Relaxed structures: P42/mnm RuO2(100) on Cmcm Hf3AlN(001)

8 cells of RuO2(100) on 6 of Hf3AlN(001), with [012] along [310]; the film is strained by +3.6% and −2.9% in the plane and −0.1% along its normal. The learned potential PET-MAD placed the film on the substrate, for up to three pairs of terminations. DFT then relaxed up to 6 Å on each side of the interface, with the rest of the substrate held and the rest of the film rigid, and the same atoms of each slab alone.

The interface (18 Al, 54 Hf, 18 N, 96 O and 48 Ru atoms), relaxed in r2SCAN+rVV10:
234
Lattice="4.9422 5.6627 0 -9.8844 11.3254 0 0 0 40.32" pbc="T T F"
Al 0.001 2.787 7.321
Al -4.941 8.45 7.321
Al -1.646 8.45 7.321
Al 1.649 8.45 7.321
Al -6.588 14.113 7.321
Al -3.293 14.113 7.321
Hf -1.649 5.165 7.562
Hf 1.646 5.165 7.562
Hf -6.591 10.828 7.562
Hf -3.296 10.828 7.562
Hf -0.001 10.828 7.562
Hf -4.944 16.491 7.562
Hf -3.296 7.123 9.287
Hf -0.001 7.123 9.287
Hf 3.294 7.123 9.287
Hf -8.238 12.785 9.287
Hf -4.943 12.785 9.287
Hf -1.649 12.785 9.287
N -1.648 5.649 9.69
N 1.647 5.649 9.69
N -6.59 11.312 9.69
N -3.296 11.312 9.69
N -0.001 11.312 9.69
N -4.943 16.974 9.69
Hf -3.296 4.194 10.025
Hf -0.001 4.194 10.025
Hf 3.294 4.194 10.025
Hf -8.238 9.857 10.025
Hf -4.943 9.857 10.025
Hf -1.648 9.857 10.025
Hf 0.001 0.471 11.862
Al -1.646 2.783 11.872
Al 1.649 2.783 11.872
Hf -4.942 6.134 11.862
Hf -1.647 6.134 11.862
Hf 1.648 6.134 11.862
Al -6.588 8.445 11.872
Al -3.294 8.445 11.872
Al 0.001 8.445 11.872
Hf -6.589 11.796 11.862
Hf -3.294 11.796 11.862
Al -4.941 14.108 11.872
Hf -3.295 4.207 13.698
Hf 0 4.207 13.698
Hf 3.295 4.207 13.698
Hf -8.237 9.87 13.698
Hf -4.942 9.87 13.698
Hf -1.647 9.87 13.698
N 0 0 14.07
N -4.942 5.663 14.07
N -1.647 5.663 14.07
N 1.647 5.663 14.07
N -6.59 11.325 14.07
N -3.295 11.325 14.07
Hf -1.62 12.797 14.415
Hf -3.28 7.113 14.452
Hf -0.013 7.126 14.493
Hf 3.307 7.12 14.493
Hf -8.231 12.756 14.459
Hf -4.957 12.803 14.48
Hf 1.625 5.183 16.241
Hf -3.318 10.949 16.237
Al -3.241 14.196 16.181
Al 0.08 2.86 16.264
Al -4.868 8.54 16.272
Al 1.621 8.571 16.308
Hf -6.536 10.811 16.328
Hf -0.022 10.971 16.286
Al -6.68 14.19 16.287
Hf -4.943 16.392 16.311
Hf -1.63 5.17 16.351
Al -1.713 8.5 16.369
Hf 3.292 7.086 17.966
Hf -4.917 12.9 18.067
N -5.262 6.032 18.176
Hf -8.269 12.634 18.233
N 1.729 5.636 18.296
Hf -1.759 13.145 18.294
N -1.47 5.568 18.376
Hf 0.038 7.266 18.396
N -3.275 11.606 18.416
N -6.466 11.531 18.499
N -4.98 16.894 18.508
Hf -3.344 7.042 18.576
Hf -1.778 10.035 18.809
Hf 0.259 4.273 19.105
O 0.169 9.123 19.193
Hf 3.269 4.339 19.289
O -0.998 2.747 19.425
Hf -2.743 3.823 19.479
O -3.853 8.944 19.498
O 1.79 2.853 19.565
O -7.1 9.043 19.684
O -5.16 14.131 19.651
Hf -5.337 10.31 19.954
O -3.406 5.715 20.116
Ru -0.576 1.003 20.39
Ru 1.605 6.218 20.375
Hf -8.801 10.182 20.436
Ru -1.362 5.962 20.466
Ru -6.653 12.824 20.534
O -1.362 10.588 20.594
Ru -3.466 13.103 20.618
Ru -5.426 7.868 20.873
O 0.286 4.785 21.048
Ru -2.397 8.837 21.08
O 4.132 4.783 21.19
Ru 0.392 9.893 21.159
O -4.926 11.858 21.296
O -2.68 3.48 21.497
O -7.8 11.432 21.507
O -3.738 7.617 21.79
O -1.93 12.72 21.811
O -5.809 9.594 21.868
O -0.697 8.54 21.953
O -3.931 14.516 22.029
O -0.482 1.921 22.097
O -7.064 13.896 22.146
O 1.495 6.773 22.234
O -1.623 6.111 22.358
O -2.881 10.233 22.408
O 0.262 10.998 22.605
Ru 1.01 2.965 23.058
Ru 2.815 8 23.065
Ru -7.554 10.077 23.101
Ru -4.572 10.729 23.148
Ru -5.747 14.992 23.07
Ru -0.225 7.188 23.223
Ru -3.34 6.532 23.299
Ru -1.538 11.474 23.269
O -0.744 3.505 23.908
O 2.334 4.19 23.879
O -6.299 11.285 23.945
O -4.427 16.224 23.884
O 1.107 8.418 24.004
O -3.315 11.962 24.007
O -5.138 7.019 24.081
O -1.976 7.693 24.09
O 1.391 1.714 24.432
O 3.254 6.695 24.445
O 0.197 5.917 24.53
O -7.265 8.788 24.477
O -4.186 9.489 24.533
O -5.423 13.771 24.481
O -2.904 5.214 24.567
O -1.097 10.192 24.583
Ru 0.058 0.535 25.31
Ru 1.94 5.47 25.333
Ru -6.74 12.576 25.336
Ru -3.667 13.288 25.346
Ru -1.15 4.742 25.366
Ru -5.525 8.335 25.379
Ru -2.414 9.018 25.394
Ru 0.685 9.705 25.384
O -2.505 3.583 26.214
O 0.584 4.29 26.214
O 3.673 4.998 26.214
O -3.74 7.83 26.214
O -0.652 8.537 26.214
O -8.065 11.369 26.214
O -4.976 12.077 26.214
O -1.887 12.784 26.214
O -0.344 1.813 26.733
O -4.669 5.352 26.733
O -1.58 6.06 26.733
O 1.509 6.768 26.733
O -5.904 9.6 26.733
O -2.816 10.307 26.733
O -7.14 13.847 26.733
O -4.051 14.554 26.733
Ru 0.988 3 27.59
Ru -3.337 6.54 27.59
Ru -0.248 7.247 27.59
Ru 2.841 7.955 27.59
Ru -7.661 10.079 27.59
Ru -4.572 10.787 27.59
Ru -1.483 11.494 27.59
Ru -5.808 15.034 27.59
O -0.771 3.478 28.437
O 2.318 4.186 28.437
O -5.095 7.017 28.437
O -2.007 7.725 28.437
O 1.082 8.433 28.437
O -6.331 11.264 28.437
O -3.242 11.972 28.437
O -4.478 16.219 28.437
O 1.394 1.708 28.975
O -2.93 5.247 28.975
O 0.158 5.954 28.975
O 3.247 6.662 28.975
O -7.255 8.786 28.975
O -4.166 9.494 28.975
O -1.077 10.201 28.975
O -5.402 13.741 28.975
Ru 0.062 0.517 29.829
Ru -1.174 4.764 29.829
Ru 1.915 5.472 29.829
Ru -5.498 8.304 29.829
Ru -2.409 9.011 29.829
Ru 0.68 9.719 29.829
Ru -6.734 12.551 29.829
Ru -3.645 13.258 29.829
O -2.506 3.579 30.679
O 0.583 4.287 30.679
O 3.672 4.995 30.679
O -3.741 7.826 30.679
O -0.653 8.534 30.679
O -8.066 11.365 30.679
O -4.977 12.073 30.679
O -1.888 12.781 30.679
O -0.331 1.784 31.233
O -1.567 6.031 31.233
O 1.522 6.739 31.233
O -5.891 9.57 31.233
O -2.803 10.278 31.233
O 0.286 10.986 31.233
O -7.127 13.817 31.233
O -4.038 14.525 31.233
Ru 0.963 3.078 32.068
Ru -3.362 6.617 32.068
Ru -0.273 7.325 32.068
Ru 2.816 8.033 32.068
Ru -7.686 10.156 32.068
Ru -4.597 10.864 32.068
Ru -1.508 11.572 32.068
Ru -5.833 15.111 32.068
O -0.714 3.282 32.967
O 2.375 3.99 32.967
O -5.038 6.821 32.967
O -1.949 7.529 32.967
O 1.14 8.236 32.967
O -6.274 11.068 32.967
O -3.185 11.776 32.967
O -4.42 16.023 32.967

The strained slab of P42/mnm RuO2(100) alone (96 O and 48 Ru atoms), relaxed in r2SCAN+rVV10:
144
Lattice="4.9422 5.6627 0 -9.8844 11.3254 0 0 0 26.88" pbc="T T F"
O -2.897 4.996 6.946
O 0.192 5.704 6.946
O 3.281 6.412 6.946
O -7.221 8.535 6.947
O -4.132 9.243 6.946
O -1.043 9.95 6.946
O -8.457 12.782 6.946
O -5.368 13.49 6.946
Ru 0.016 0.559 7.858
Ru -1.219 4.806 7.858
Ru 1.869 5.514 7.858
Ru -5.544 8.345 7.858
Ru -2.455 9.053 7.858
Ru 0.634 9.761 7.858
Ru -6.779 12.592 7.858
Ru -3.69 13.3 7.858
O -2.501 3.51 8.69
O 0.587 4.218 8.69
O 3.676 4.926 8.69
O -3.737 7.757 8.69
O -0.648 8.465 8.69
O -8.061 11.296 8.69
O -4.973 12.004 8.69
O -1.884 12.712 8.691
O -0.369 1.77 9.249
O -1.605 6.017 9.249
O 1.484 6.725 9.249
O -5.929 9.556 9.249
O -2.84 10.264 9.249
O 0.249 10.972 9.249
O -7.165 13.803 9.249
O -4.076 14.511 9.249
Ru 0.967 2.955 10.09
Ru -3.357 6.494 10.09
Ru -0.268 7.202 10.09
Ru 2.821 7.91 10.09
Ru -7.682 10.034 10.09
Ru -4.593 10.742 10.09
Ru -1.504 11.449 10.09
Ru -5.828 14.989 10.09
O -0.795 3.446 10.941
O 2.294 4.153 10.941
O -5.119 6.984 10.941
O -2.03 7.692 10.941
O 1.058 8.4 10.941
O -6.355 11.231 10.941
O -3.266 11.939 10.941
O -4.502 16.186 10.941
O 1.365 1.677 11.476
O -2.959 5.216 11.476
O 0.13 5.924 11.476
O 3.218 6.632 11.476
O -7.284 8.755 11.476
O -4.195 9.463 11.476
O -1.106 10.171 11.476
O -5.431 13.71 11.476
Ru 0.031 0.493 12.33
Ru -1.205 4.74 12.33
Ru 1.884 5.448 12.33
Ru -5.529 8.279 12.33
Ru -2.44 8.987 12.33
Ru 0.649 9.695 12.33
Ru -6.765 12.527 12.33
Ru -3.676 13.234 12.33
O -2.53 3.55 13.178
O 0.559 4.258 13.178
O 3.648 4.966 13.178
O -3.766 7.798 13.178
O -0.677 8.505 13.178
O -8.09 11.337 13.178
O -5.001 12.044 13.178
O -1.912 12.752 13.178
O -0.37 1.781 13.696
O -1.605 6.028 13.696
O 1.484 6.736 13.696
O -5.93 9.567 13.696
O -2.841 10.275 13.696
O 0.248 10.983 13.696
O -7.165 13.814 13.696
O -4.076 14.522 13.696
Ru 0.963 2.968 14.553
Ru -3.362 6.507 14.553
Ru -0.273 7.215 14.553
Ru 2.816 7.923 14.553
Ru -7.686 10.047 14.553
Ru -4.597 10.754 14.553
Ru -1.508 11.462 14.553
Ru -5.833 15.001 14.553
O -0.796 3.446 15.4
O 2.293 4.154 15.4
O -5.121 6.985 15.4
O -2.032 7.693 15.4
O 1.057 8.401 15.4
O -6.356 11.232 15.4
O -3.267 11.94 15.4
O -4.503 16.187 15.4
O 1.369 1.675 15.939
O -2.956 5.214 15.939
O 0.133 5.922 15.939
O 3.222 6.63 15.939
O -7.28 8.754 15.939
O -4.191 9.461 15.939
O -1.102 10.169 15.939
O -5.427 13.708 15.939
Ru 0.037 0.485 16.793
Ru -1.199 4.732 16.793
Ru 1.89 5.44 16.793
Ru -5.523 8.271 16.793
Ru -2.435 8.979 16.793
Ru 0.654 9.687 16.793
Ru -6.759 12.518 16.793
Ru -3.67 13.226 16.793
O -2.531 3.547 17.643
O 0.558 4.255 17.643
O 3.647 4.963 17.643
O -3.767 7.794 17.643
O -0.678 8.502 17.643
O -8.091 11.333 17.643
O -5.002 12.041 17.643
O -1.913 12.749 17.643
O -0.357 1.752 18.197
O -1.592 5.999 18.197
O 1.497 6.706 18.197
O -5.917 9.538 18.197
O -2.828 10.246 18.197
O 0.261 10.953 18.197
O -7.152 13.785 18.197
O -4.063 14.493 18.197
Ru 0.938 3.046 19.031
Ru -3.387 6.585 19.031
Ru -0.298 7.293 19.031
Ru 2.791 8.001 19.031
Ru -7.711 10.124 19.031
Ru -4.622 10.832 19.031
Ru -1.533 11.54 19.031
Ru -5.858 15.079 19.031
O -0.739 3.249 19.93
O 2.35 3.957 19.93
O -5.063 6.789 19.93
O -1.974 7.496 19.93
O 1.115 8.204 19.93
O -6.299 11.036 19.93
O -3.21 11.743 19.93
O -4.445 15.991 19.93

The interface (18 Al, 54 Hf, 18 N, 96 O and 48 Ru atoms), relaxed in r2SCAN+rVV10:
234
Lattice="4.9422 5.6627 0 -9.8844 11.3254 0 0 0 40.32" pbc="T T F"
Hf -3.292 4.183 7.38
Hf 0.003 4.183 7.38
Hf 3.297 4.183 7.38
Hf -8.234 9.846 7.38
Hf -4.939 9.846 7.38
Hf -1.645 9.846 7.38
N -1.65 5.598 7.54
N 1.645 5.598 7.54
N -6.592 11.261 7.54
N -3.297 11.261 7.54
N -0.002 11.261 7.54
N -4.944 16.924 7.54
Hf -3.297 7.094 7.986
Hf -0.003 7.094 7.986
Hf 3.292 7.094 7.986
Hf -8.24 12.757 7.986
Hf -4.945 12.757 7.986
Hf -1.65 12.757 7.986
Al 0.007 2.844 9.849
Al -4.936 8.507 9.849
Al -1.641 8.507 9.849
Al 1.654 8.507 9.849
Al -6.583 14.17 9.849
Al -3.288 14.17 9.849
Hf -1.645 5.199 9.869
Hf 1.649 5.199 9.869
Hf -6.587 10.862 9.869
Hf -3.293 10.862 9.869
Hf 0.002 10.862 9.869
Hf -4.94 16.525 9.869
Hf -3.295 7.125 11.72
Hf -0.001 7.125 11.72
Hf 3.294 7.125 11.72
Hf -8.238 12.788 11.72
Hf -4.943 12.788 11.72
Hf -1.648 12.788 11.72
N 0 0 12.071
N -4.942 5.663 12.071
N -1.647 5.663 12.071
N 1.647 5.663 12.071
N -6.59 11.325 12.071
N -3.295 11.325 12.071
Hf -3.295 4.207 12.443
Hf 0 4.207 12.443
Hf 3.295 4.207 12.443
Hf -8.237 9.87 12.443
Hf -4.942 9.87 12.443
Hf -1.647 9.87 12.443
Hf -0.021 0.509 14.29
Al -1.697 2.793 14.323
Al 1.605 2.775 14.283
Hf -4.914 6.121 14.283
Hf -1.656 6.129 14.276
Hf 1.624 6.139 14.293
Al -6.565 8.467 14.263
Al -3.287 8.476 14.291
Al 0.023 8.481 14.328
Hf -6.595 11.844 14.29
Hf -3.276 11.812 14.283
Al -4.922 14.105 14.27
Hf 3.26 4.204 16.024
Hf -0.05 4.196 16.086
Hf -8.22 9.906 16.062
Hf -4.933 9.924 16.145
Hf -1.613 9.915 16.174
Hf -3.28 4.208 16.276
N 0.004 0.032 16.451
N 1.597 5.652 16.483
N -6.603 11.357 16.489
N -3.305 11.351 16.491
N -1.599 5.641 16.589
N -4.91 5.662 16.577
Hf -1.617 12.777 16.738
Hf -3.248 7.071 16.781
Hf 0.008 7.127 16.844
Hf -4.975 12.85 16.878
Hf 3.27 7.078 16.997
Hf -8.279 12.851 17.006
Hf -5.009 16.157 18.488
Hf 1.617 4.941 18.606
Al -4.897 8.551 18.62
Al -1.779 8.708 18.607
Hf -6.657 10.737 18.673
Hf -3.301 11.051 18.838
Al -3.192 13.949 18.791
Hf 0.05 11.237 19.125
Al -6.609 13.754 19.332
Hf -1.559 5.922 19.444
Al 1.72 7.797 19.424
Al -0.123 2.417 19.471
O -0.169 4.213 19.505
O 3.179 4.215 19.601
O 0.686 9.203 19.791
O -5.059 7.388 19.98
O -2.062 7.818 20.104
O -6.111 11.844 20.144
O -2.959 12.546 20.077
O -9.375 10.925 20.28
Ru 3.597 6.015 20.598
Ru -8.063 12.394 20.671
Ru -6.75 8.368 20.904
Ru -3.878 8.946 20.886
Ru -1.047 9.558 20.894
Ru -4.785 13.23 20.871
Ru -2.86 4.474 21.014
Ru 0.794 5.594 20.963
O -0.092 1.895 21.249
O 1.902 7.13 21.226
O -4.611 5.34 21.358
O -1.26 5.813 21.509
O -6.717 13.79 21.462
O -5.507 9.611 21.669
O -2.642 10.237 21.675
O -3.56 14.525 21.66
O 1.009 4.153 22.223
O -2.035 3.469 22.329
O 4.019 4.959 22.278
O -3.361 7.669 22.294
O -0.277 8.38 22.263
O -7.685 11.337 22.306
O -1.533 12.722 22.33
O -4.605 12.032 22.361
Ru 2.761 3.666 23.014
Ru -0.318 2.971 23.07
Ru -4.726 6.501 23.066
Ru -1.604 7.182 23.064
Ru 1.511 7.948 23.087
Ru -5.932 10.83 23.123
Ru -2.865 11.504 23.128
Ru -4.061 15.764 23.072
O 1.441 2.421 23.844
O -2.923 5.96 23.878
O 0.19 6.687 23.883
O 3.284 7.394 23.874
O -7.241 9.594 23.937
O -1.081 10.951 23.902
O -5.374 14.512 23.89
O -4.177 10.295 23.963
O 2.351 4.919 24.439
O -1.977 8.472 24.443
O -0.707 4.21 24.477
O -5.057 7.774 24.461
O 1.111 9.171 24.486
O -9.407 11.333 24.466
O -6.32 12.068 24.498
O -3.216 12.773 24.492
Ru -2.495 4.719 25.298
Ru 0.599 5.422 25.291
Ru 3.673 6.13 25.297
Ru -6.825 8.281 25.308
Ru -3.734 8.966 25.295
Ru -0.651 9.668 25.294
Ru -8.068 12.523 25.313
Ru -4.975 13.246 25.317
O 0.064 1.67 26.154
O -4.26 5.209 26.154
O -1.171 5.917 26.154
O 1.917 6.625 26.154
O -5.496 9.456 26.154
O -2.407 10.164 26.154
O -6.731 13.703 26.154
O -3.643 14.411 26.154
O -2.096 3.439 26.672
O 0.992 4.147 26.672
O 4.081 4.855 26.672
O -3.332 7.686 26.672
O -0.243 8.394 26.672
O -7.656 11.226 26.672
O -4.567 11.933 26.672
O -1.479 12.641 26.672
Ru -0.34 2.96 27.529
Ru 2.749 3.668 27.529
Ru -4.664 6.499 27.529
Ru -1.575 7.207 27.529
Ru 1.513 7.915 27.529
Ru -5.9 10.746 27.529
Ru -2.811 11.454 27.529
Ru -4.047 15.701 27.529
O 1.419 2.482 28.377
O -2.905 6.021 28.377
O 0.184 6.729 28.377
O 3.272 7.437 28.377
O -7.23 9.56 28.377
O -4.141 10.268 28.377
O -1.052 10.976 28.377
O -5.377 14.515 28.377
O -0.746 4.253 28.915
O 2.343 4.961 28.915
O -5.07 7.792 28.915
O -1.981 8.5 28.915
O 1.107 9.208 28.915
O -9.395 11.331 28.915
O -6.306 12.039 28.915
O -3.217 12.747 28.915
Ru -2.503 4.735 29.769
Ru 0.586 5.443 29.769
Ru 3.675 6.151 29.769
Ru -6.827 8.274 29.769
Ru -3.738 8.982 29.769
Ru -0.649 9.69 29.769
Ru -8.063 12.521 29.769
Ru -4.974 13.229 29.769
O 0.065 1.673 30.619
O -4.259 5.213 30.619
O -1.17 5.92 30.619
O 1.918 6.628 30.619
O -5.495 9.46 30.619
O -2.406 10.168 30.619
O -6.73 13.707 30.619
O -3.642 14.415 30.619
O -2.109 3.469 31.173
O 0.98 4.177 31.173
O 4.068 4.885 31.173
O -3.345 7.716 31.173
O -0.256 8.424 31.173
O -7.669 11.255 31.173
O -4.58 11.963 31.173
O -1.492 12.671 31.173
Ru -0.315 2.882 32.008
Ru 2.774 3.59 32.008
Ru -4.639 6.421 32.008
Ru -1.55 7.129 32.008
Ru 1.538 7.837 32.008
Ru -5.875 10.668 32.008
Ru -2.786 11.376 32.008
Ru -4.021 15.623 32.008
O 1.362 2.679 32.907
O -2.963 6.218 32.907
O 0.126 6.926 32.907
O 3.215 7.634 32.907
O -7.287 9.757 32.907
O -4.198 10.465 32.907
O -1.109 11.173 32.907
O -5.434 14.712 32.907
